Relaxed structures: Im-3m Li(100) on P63/mmc Be(10-11)

9 cells of Li(100) on 12 of Be(10-11), with [001] along [01-1-1]; the film is strained by +2.1% and −0.2% in the plane and −1.3% along its normal. The learned potential PET-MAD placed the film on the substrate, for up to three pairs of terminations. DFT then relaxed up to 6 Å on each side of the interface, with the rest of the substrate held and the rest of the film rigid, and the same atoms of each slab alone.

The interface (Be144Li63), relaxed in r2SCAN+rVV10:
207
Lattice="-6.7842 8.1512 0 -10.1763 -4.0756 0 0 0 33.6" pbc="T T F"
Be -12.441 -0.136 6.556
Be -10.18 -0.136 6.556
Be -7.918 -0.136 6.556
Be -5.657 -0.136 6.556
Be -3.396 -0.136 6.556
Be -1.134 -0.136 6.556
Be -15.833 3.939 6.556
Be -13.572 3.939 6.556
Be -11.311 3.939 6.556
Be -9.049 3.939 6.556
Be -6.788 3.939 6.556
Be -4.526 3.939 6.556
Be -11.313 -1.982 6.787
Be -9.051 -1.982 6.787
Be -6.79 -1.982 6.787
Be -14.705 2.094 6.787
Be -12.443 2.094 6.787
Be -10.182 2.094 6.787
Be -7.92 2.094 6.787
Be -5.659 2.094 6.787
Be -3.398 2.094 6.787
Be -11.313 6.169 6.787
Be -9.051 6.169 6.787
Be -6.79 6.169 6.787
Be -10.179 -3.265 8.202
Be -13.571 0.81 8.202
Be -11.31 0.81 8.202
Be -9.049 0.81 8.202
Be -6.787 0.81 8.202
Be -4.526 0.81 8.202
Be -2.264 0.81 8.202
Be -14.702 4.886 8.202
Be -12.441 4.886 8.202
Be -10.179 4.886 8.202
Be -7.918 4.886 8.202
Be -5.656 4.886 8.202
Be -12.44 -1.074 8.548
Be -10.179 -1.074 8.548
Be -7.917 -1.074 8.548
Be -5.656 -1.074 8.548
Be -3.394 -1.074 8.548
Be -15.832 3.002 8.548
Be -13.571 3.002 8.548
Be -11.309 3.002 8.548
Be -9.048 3.002 8.548
Be -6.787 3.002 8.548
Be -4.525 3.002 8.548
Be -7.917 7.077 8.548
Be -11.31 -2.352 9.938
Be -9.048 -2.352 9.938
Be -6.787 -2.352 9.938
Be -14.702 1.723 9.938
Be -12.44 1.723 9.938
Be -10.179 1.723 9.938
Be -7.917 1.723 9.938
Be -5.656 1.723 9.938
Be -3.395 1.723 9.938
Be -11.31 5.799 9.938
Be -9.048 5.799 9.938
Be -6.787 5.799 9.938
Be -11.308 -0.153 10.242
Be -9.047 -0.153 10.242
Be -6.785 -0.153 10.242
Be -4.524 -0.153 10.242
Be -2.263 -0.153 10.242
Be -14.7 3.923 10.242
Be -12.439 3.923 10.242
Be -10.178 3.923 10.242
Be -7.916 3.923 10.242
Be -5.655 3.923 10.242
Be -3.393 3.923 10.242
Be -6.785 7.999 10.242
Be -10.172 -1.422 11.639
Be -2.27 2.656 11.638
Be -7.917 -1.409 11.673
Be -5.658 -1.414 11.672
Be -13.57 2.674 11.679
Be -11.313 2.674 11.652
Be -9.043 2.667 11.657
Be -6.79 2.669 11.673
Be -4.528 2.667 11.661
Be -10.182 6.733 11.665
Be -7.917 6.735 11.671
Be -5.655 6.737 11.674
Be -12.457 0.79 11.939
Be -10.178 0.789 11.931
Be -5.669 0.782 11.943
Be -1.135 0.777 11.933
Be -4.536 4.864 11.947
Be -9.043 -3.291 11.963
Be -7.919 0.791 11.959
Be -3.406 0.785 11.958
Be -13.572 4.864 11.958
Be -11.319 4.866 11.957
Be -9.051 4.865 11.967
Be -6.795 4.863 11.965
Be -11.319 -0.481 13.272
Be -10.193 3.608 13.35
Be -9.049 -0.492 13.353
Be -6.8 -0.474 13.375
Be -4.543 -0.485 13.357
Be -2.258 -0.495 13.352
Be -14.687 3.597 13.38
Be -12.449 3.609 13.398
Be -7.925 3.589 13.396
Be -5.654 3.602 13.369
Be -3.408 3.584 13.351
Be -6.801 7.661 13.358
Be -10.194 -2.353 13.646
Be -11.327 1.727 13.629
Be -2.269 1.716 13.643
Be -7.922 -2.346 13.711
Be -13.589 1.728 13.697
Be -9.057 1.723 13.668
Be -6.79 1.727 13.701
Be -4.544 1.716 13.666
Be -12.46 5.809 13.738
Be -10.197 5.81 13.708
Be -7.918 5.791 13.721
Be -5.652 5.813 13.729
Be -10.239 0.407 14.95
Be -12.415 0.41 14.957
Be -3.368 0.413 14.975
Be -15.883 4.485 14.986
Be -5.642 0.438 15.069
Be -7.973 0.457 15.086
Be -1.143 0.469 15.06
Be -11.316 4.529 15.144
Be -9.079 4.502 15.076
Be -6.742 4.499 15.092
Be -4.509 4.506 15.121
Be -11.342 -1.392 15.205
Be -13.581 4.535 15.169
Be -10.185 2.636 15.261
Be -5.631 2.624 15.326
Be -6.843 -1.368 15.422
Be -4.528 -1.371 15.429
Be -12.41 2.653 15.413
Be -9.112 -1.4 15.466
Be -14.69 2.67 15.465
Be -3.37 2.672 15.457
Be -9.051 6.757 15.455
Be -6.801 6.758 15.461
Be -7.922 2.685 15.566
Li -9.527 0.973 17.123
Li -13.11 0.59 17.187
Li -3.999 0.739 17.223
Li -15.256 4.612 17.176
Li -7.893 4.91 17.161
Li -6.691 0.673 17.34
Li -10.393 3.643 17.314
Li -11.168 -1.344 17.438
Li -12.587 5.821 17.396
Li -5.469 3.389 17.472
Li -1.045 -0.111 17.596
Li -5.519 6.043 17.828
Li -13.011 3.218 17.894
Li -10.055 6.296 17.983
Li -8.46 -1.265 18.331
Li -8.19 2.837 18.898
Li -3.172 2.689 19.223
Li -11.028 1.07 19.405
Li -15.413 4.068 20.149
Li -7.817 5.759 20.117
Li -6.119 -2.004 20.225
Li -13.734 1.307 20.203
Li -10.693 3.909 20.187
Li -10.763 -1.816 20.293
Li -3.562 0.065 20.297
Li -5.763 2.978 20.401
Li -8.266 0.566 20.475
Li -8.552 -1.768 22.188
Li -1.014 0.044 22.188
Li -5.914 0.496 22.188
Li -10.813 0.949 22.188
Li -3.276 2.761 22.188
Li -8.175 3.213 22.188
Li -13.075 3.666 22.188
Li -5.537 5.478 22.188
Li -10.437 5.931 22.188
Li -6.105 -1.991 23.851
Li -11.004 -1.539 23.851
Li -3.466 0.273 23.851
Li -8.366 0.726 23.851
Li -13.266 1.178 23.851
Li -5.728 2.99 23.851
Li -10.627 3.443 23.851
Li -15.527 3.895 23.851
Li -7.989 5.707 23.851
Li -8.555 -1.76 25.496
Li -1.017 0.051 25.496
Li -5.917 0.504 25.496
Li -10.817 0.957 25.496
Li -3.279 2.768 25.496
Li -8.178 3.221 25.496
Li -13.078 3.674 25.496
Li -5.54 5.485 25.496
Li -10.44 5.938 25.496
Li -6.109 -1.985 27.32
Li -11.009 -1.532 27.32
Li -3.471 0.279 27.32
Li -8.371 0.732 27.32
Li -13.27 1.185 27.32
Li -5.732 2.996 27.32
Li -10.632 3.449 27.32
Li -15.532 3.902 27.32
Li -7.994 5.713 27.32

The strained slab of Im-3m Li(100) alone (Li63), relaxed in r2SCAN+rVV10:
63
Lattice="-6.7842 8.1512 0 -10.1763 -4.0756 0 0 0 24" pbc="T T F"
Li -6.118 -1.972 6.866
Li -11.018 -1.519 6.866
Li -3.48 0.293 6.866
Li -8.38 0.745 6.866
Li -13.279 1.198 6.866
Li -5.741 3.01 6.866
Li -10.641 3.463 6.866
Li -15.541 3.915 6.866
Li -8.003 5.727 6.866
Li -8.565 -1.747 8.691
Li -1.027 0.064 8.691
Li -5.926 0.517 8.691
Li -10.826 0.97 8.691
Li -3.288 2.781 8.691
Li -8.188 3.234 8.691
Li -13.088 3.687 8.691
Li -5.549 5.498 8.691
Li -10.449 5.951 8.691
Li -6.113 -1.978 10.337
Li -11.013 -1.525 10.337
Li -3.475 0.286 10.337
Li -8.375 0.739 10.337
Li -13.274 1.192 10.337
Li -5.736 3.003 10.337
Li -10.636 3.456 10.337
Li -15.536 3.909 10.337
Li -7.998 5.72 10.337
Li -8.561 -1.754 12.002
Li -1.023 0.057 12.002
Li -5.923 0.51 12.002
Li -10.823 0.963 12.002
Li -3.285 2.774 12.002
Li -8.184 3.227 12.002
Li -13.084 3.68 12.002
Li -5.546 5.491 12.002
Li -10.446 5.944 12.002
Li -6.114 -1.978 13.665
Li -11.014 -1.525 13.665
Li -3.476 0.286 13.665
Li -8.375 0.739 13.665
Li -13.275 1.192 13.665
Li -5.737 3.003 13.665
Li -10.637 3.456 13.665
Li -15.537 3.909 13.665
Li -7.998 5.72 13.665
Li -8.565 -1.746 15.31
Li -1.027 0.065 15.31
Li -5.926 0.518 15.31
Li -10.826 0.971 15.31
Li -3.288 2.782 15.31
Li -8.188 3.235 15.31
Li -13.087 3.688 15.31
Li -5.55 5.499 15.31
Li -10.449 5.952 15.31
Li -6.119 -1.971 17.134
Li -11.018 -1.519 17.134
Li -3.48 0.293 17.134
Li -8.38 0.746 17.134
Li -13.28 1.198 17.134
Li -5.742 3.01 17.134
Li -10.641 3.463 17.134
Li -15.541 3.916 17.134
Li -8.003 5.727 17.134
